Relaxed crystal structures

HeLa2B12 (I4/mmm), no spin, relaxed in r2SCAN:
{"group": "I4/mmm", "cell": {"a": 5.928, "c": 8.423}, "sites": [["He", "2a", 0, 0, 0], ["La", "4e", 0, 0, 0.272], ["B", "8g", 0, 0.5, 0.1498], ["B", "16l", 0.354, 0.153, 0]]}

Rh6B6H (P-62m), no spin, relaxed in r2SCAN:
{"group": "P-62m", "cell": {"a": 5.962, "c": 4.006}, "sites": [["H", "1a", 0, 0, 0], ["Rh", "1b", 0, 0, 0.5], ["Rh", "2d", "1/3", "2/3", 0.5], ["Rh", "3f", 0.3296, 0, 0], ["B", "6i", 0.6583, 0, 0.255]]}
